Relaxed structures from a DFT study of one Ir atom on free-standing monolayer h-BN with a single B vacancy, at 2% biaxial tension

They can include metastable forms and reference structures, such as a clean host or a free molecule. Learned potentials proposed many of the starting structures, and made any amorphous part.

A slab (B35IrN36, net moment 2 μB), relaxed in r2SCAN+rVV10:
72
Lattice="15.2964 0 0 -7.6482 13.247 0 0 0 14" pbc="T T F"
B 7.647 0.002 6.349
N -2.555 5.899 6.344
N -0.001 5.904 6.342
N 2.552 5.899 6.344
B -1.278 6.631 6.336
B 1.275 6.631 6.336
B 3.824 6.623 6.349
B 11.469 6.623 6.349
N -3.817 8.086 6.344
N -1.274 8.097 6.328
N 1.271 8.097 6.328
N 3.815 8.086 6.344
B -2.545 8.827 6.336
B -0.001 8.831 6.327
B 2.542 8.827 6.336
N -2.537 10.295 6.343
N -0.001 10.301 6.328
N 2.534 10.295 6.342
B -1.269 11.037 6.336
B 1.266 11.037 6.336
N -1.264 12.509 6.344
N 1.261 12.509 6.344
B 5.122 0.001 6.375
B 10.171 0.001 6.374
N 5.104 1.474 6.398
N 7.647 1.474 6.363
N 10.189 1.474 6.397
B 3.829 2.212 6.446
B 6.375 2.211 6.377
B 8.919 2.211 6.377
B 11.464 2.212 6.445
N -1.291 3.725 6.403
N 1.288 3.725 6.403
N 3.828 3.685 6.398
N 6.374 3.681 6.379
N 8.919 3.681 6.378
N 11.466 3.685 6.397
B -0.001 4.442 6.384
B 2.561 4.437 6.374
B 5.101 4.417 6.377
B 7.647 4.416 6.376
B 10.192 4.417 6.377
B 12.733 4.437 6.374
N 5.099 5.887 6.363
N 7.647 5.885 6.379
N 10.195 5.887 6.363
B 6.373 6.62 6.377
B 8.92 6.62 6.377
N 6.37 8.089 6.398
N 8.923 8.089 6.398
B 5.086 8.81 6.375
B 7.647 8.824 6.446
B 10.208 8.81 6.375
N -5.069 10.269 6.405
N 5.066 10.269 6.404
B -3.803 11.026 6.385
B 3.8 11.026 6.384
N -3.779 12.501 6.405
N 3.777 12.501 6.404
N 2.557 1.477 6.556
N 12.737 1.477 6.555
B -1.301 2.275 6.575
B 1.298 2.275 6.576
N 7.647 10.293 6.557
B -6.33 10.985 6.577
B 6.327 10.985 6.577
B -5.03 13.235 6.577
B 5.027 13.235 6.576
N -0.001 1.687 6.803
N -6.188 12.404 6.806
N 6.186 12.404 6.805
Ir -0.002 0.001 7.673
